Relaxed point defects in Li3NbSe4 (P-43m)

Each is one defect in a periodic cell, named by the atoms that it adds and removes. Nearby atoms may have rearranged, and its site needn't be the most stable one. Unless it was free, the lattice is the bulk crystal's, which may come from another functional.

One Nb vacancy (Li18Nb5Se24, charge -5), loosely relaxed in r2SCAN+rVV10:
47
Lattice="-6.1826 -6.1826 6.1826 -6.1826 6.1826 6.1826 -6.1826 0 -12.3653" pbc="T T T"
Nb -9.274 -3.102 -9.161
Li -9.219 -0.013 -9.211
Se -10.689 -1.672 -7.852
Se -7.815 1.726 -7.917
Se -10.631 4.436 -7.902
Li -9.211 3.063 -6.162
Li -9.275 -3.068 -5.471
Se -10.93 -4.713 -4.74
Se -7.626 -1.416 -4.729
Se -10.682 1.752 -4.498
Se -14.075 4.443 -4.441
Li -3.184 -0.008 -3.184
Li -6.211 3.076 -3.156
Nb -15.372 -3.102 -3.121
Li -11.649 -3.057 -3.096
Li -6.888 -3.065 -3.082
Li -9.269 -0.585 -3.089
Nb -9.273 3.123 -3.094
Li -15.36 -0.006 -3.004
Li -12.334 3.073 -3.028
Se -4.499 -1.683 -1.669
Se -7.864 1.749 -1.69
Se -10.661 4.492 -1.694
Se -14.06 1.731 -1.601
Se -10.921 -1.405 -1.449
Li -9.276 -3.06 -0.715
Li -9.336 3.055 -0.026
Se -10.672 -4.452 1.602
Se -14.066 -1.687 1.692
Se -7.858 -1.671 1.666
Se -10.736 1.72 1.731
Se -4.428 1.665 1.677
Se -7.915 4.435 1.709
Nb -9.27 -3.103 2.973
Li -9.325 -0.014 3.025
Li -6.18 -3.059 3.087
Li -15.462 0.633 3.095
Li -6.181 3.042 3.087
Nb -9.355 3.079 3.115
Se -7.892 -4.529 4.381
Se -10.65 -1.741 4.437
Se -7.931 1.663 4.499
Se -13.805 1.469 4.747
Li -9.204 -3.112 6.125
Li -9.336 3.07 6.234
Se -7.866 -1.68 7.847
Se -10.651 1.654 7.977

One interstitial Se atom (Li18Nb6Se25, charge -2), loosely relaxed in r2SCAN+rVV10:
49
Lattice="-6.1826 -6.1826 6.1826 -6.1826 6.1826 6.1826 -6.1826 0 -12.3653" pbc="T T T"
Se -7.948 1.663 -7.889
Se -10.569 -1.786 -7.804
Li -9.318 2.987 -6.161
Li -9.044 -3.28 -6.128
Se -10.74 1.708 -4.457
Se -10.945 -4.354 -4.401
Se -8.075 -1.403 -4.348
Li -12.333 3.313 -3.219
Nb -9.286 -3.109 -3.118
Nb -9.25 3.049 -3.108
Li -3.095 -0.048 -3.004
Li -6.177 2.913 -2.996
Li -12.39 -2.991 -2.946
Li -9.502 -0.014 -2.884
Se -13.952 1.673 -2.019
Se -4.63 -1.77 -1.856
Se -10.562 4.636 -1.827
Se -16.846 -1.678 -1.654
Se -10.754 -1.724 -1.591
Se -7.95 1.681 -1.598
Se -7.975 -4.371 -1.481
Li -9.347 -2.986 0.02
Li -9.258 3.265 -0.042
Se -13.727 1.368 1.277
Se -13.936 -1.983 1.631
Se -1.786 -1.587 1.582
Se -10.414 1.616 1.59
Se -4.573 1.714 1.736
Se -7.835 4.543 1.735
Se -10.61 -4.523 1.753
Se -7.849 -1.717 1.795
Li -15.179 0.08 2.827
Li -12.487 2.865 2.798
Nb -9.244 3.071 3.046
Nb -9.249 -3.124 3.15
Li -3.191 -0.027 3.105
Nb -3.138 3.085 3.114
Li -6.138 -3.09 3.198
Li -9.215 -0.009 3.185
Li -6.209 3.137 3.168
Se -10.674 -1.747 4.529
Se -7.868 -4.513 4.564
Se -7.891 1.747 4.563
Li -9.42 3.192 6.106
Li -9.306 -3.147 6.224
Se -10.745 1.731 7.826
Se -7.94 -1.728 7.885
Li -9.347 0.017 9.176
Nb -9.253 3.093 9.167
